Relaxed structures: P63mc CdS(11-20) on C2/m HgCdO2(100)

1 cell of CdS(11-20) on 2 of HgCdO2(100), with [0001] along [001]; the film is strained by −3.6% and −4.4% in the plane and +5.0% along its normal. The learned potential PET-MAD placed the film on the substrate, for up to three pairs of terminations. DFT then relaxed up to 6 Å on each side of the interface, with the rest of the substrate held and the rest of the film rigid, and the same atoms of each slab alone.

The interface (34 Cd, 16 Hg, 32 O and 18 S atoms), relaxed in r2SCAN+rVV10:
100
Lattice="0 6.4658 0 -6.9265 0 0 0 0 56" pbc="T T F"
O -5.194 3.6 7.375
O -1.731 3.6 7.375
Hg -5.194 5.488 7.899
Hg -1.73 5.488 7.899
Cd -3.464 2.368 8.007
Cd 0 2.368 8.007
O -5.196 0.922 8.45
O -1.732 0.922 8.45
O -6.926 2.713 10.252
O -3.463 2.713 10.252
Cd -5.196 1.331 10.786
Cd -1.732 1.331 10.786
Hg -3.463 4.574 10.864
Hg 0 4.574 10.864
O -3.465 6.443 11.458
O -0.002 6.443 11.458
O -5.195 1.889 13.027
O -1.732 1.889 13.027
Cd -3.463 0.526 13.712
Cd 0 0.526 13.712
Hg -5.195 3.759 13.712
Hg -1.732 3.759 13.712
O -5.195 5.628 14.398
O -1.732 5.628 14.398
O -3.463 1.137 15.941
O 0 1.137 15.941
Hg -3.463 3.007 16.626
Hg 0 3.007 16.626
Cd -5.195 6.24 16.626
Cd -1.732 6.24 16.626
O -3.463 4.877 17.312
O 0 4.877 17.312
O -5.195 0.385 18.855
O -1.732 0.385 18.855
Hg -5.195 2.255 19.54
Hg -1.732 2.255 19.54
Cd -3.463 5.488 19.54
Cd 0 5.488 19.54
O -5.195 4.125 20.226
O -1.732 4.125 20.226
O -3.463 6.099 21.769
O 0 6.099 21.769
Hg -3.463 1.503 22.454
Hg 0 1.503 22.454
Cd -5.195 4.736 22.454
Cd -1.732 4.736 22.454
O -3.463 3.373 23.14
O 0 3.373 23.14
O -5.194 5.31 24.71
O -1.729 5.277 24.692
Hg -5.184 0.712 25.344
Hg -1.738 0.678 25.31
Cd -6.922 3.918 25.345
Cd -3.462 3.951 25.385
O -1.734 2.539 25.941
O -5.185 2.577 25.974
O -0.063 4.325 27.625
O -3.419 4.473 27.688
Cd -1.734 2.933 28.164
Cd -5.171 3.088 28.22
Hg -0.007 6.21 28.21
Hg -3.449 6.373 28.277
O -6.83 1.623 28.833
O -3.487 1.812 28.802
S -5.859 3.871 30.914
S -1.925 0.359 31.074
Cd -6.591 1.471 31.095
Cd -1.134 4.621 31.682
S -5.344 0.507 33.151
Cd -2.889 1.069 33.249
Cd -4.971 4.463 33.204
S -2.625 3.59 33.359
S -1.768 0.436 35.433
Cd -6.277 1.168 35.405
S -6.096 3.695 35.365
Cd -1.578 4.393 35.51
S -5.221 0.447 37.597
Cd -2.819 1.157 37.597
S -2.744 3.678 37.597
Cd -5.159 4.389 37.598
S -1.758 0.447 39.775
Cd -6.282 1.157 39.775
S -6.207 3.678 39.775
Cd -1.696 4.389 39.776
S -5.221 0.447 41.953
Cd -2.819 1.157 41.953
S -2.744 3.678 41.953
Cd -5.159 4.389 41.954
Cd -6.323 1.18 44.081
Cd -1.642 4.414 44.081
S -1.806 0.468 44.16
S -6.159 3.7 44.163
S -5.282 0.449 46.255
S -2.686 3.679 46.253
Cd -2.861 1.142 46.387
Cd -5.104 4.377 46.393
Cd -6.701 1.499 48.021
Cd -1.266 4.733 48.015
S -1.937 0.529 48.631
S -6.032 3.762 48.634

The strained slab of P63mc CdS(11-20) alone (18 Cd and 18 S atoms), relaxed in r2SCAN+rVV10:
36
Lattice="0 6.4658 0 -6.9265 0 0 0 0 30.72" pbc="T T F"
S -1.932 0.534 6.507
S -6.023 3.772 6.502
Cd -6.697 1.508 7.113
Cd -1.256 4.737 7.12
Cd -5.093 4.378 8.745
Cd -2.857 1.142 8.752
S -5.278 0.451 8.88
S -2.674 3.681 8.883
S -1.801 0.469 10.978
S -6.152 3.704 10.973
Cd -6.318 1.182 11.052
Cd -1.635 4.414 11.057
S -5.218 0.451 13.181
Cd -2.816 1.16 13.182
S -2.741 3.681 13.182
Cd -5.156 4.393 13.183
S -1.755 0.451 15.359
Cd -6.279 1.16 15.359
S -6.204 3.681 15.36
Cd -1.693 4.393 15.361
S -5.218 0.451 17.537
Cd -2.816 1.16 17.537
S -2.741 3.681 17.538
Cd -5.156 4.393 17.539
S -1.803 0.471 19.744
Cd -6.32 1.184 19.666
S -6.156 3.704 19.748
Cd -1.639 4.417 19.666
S -5.279 0.453 21.839
S -2.682 3.683 21.837
Cd -2.858 1.145 21.972
Cd -5.101 4.38 21.977
Cd -6.698 1.502 23.605
Cd -1.263 4.736 23.599
S -1.934 0.533 24.215
S -6.029 3.766 24.218
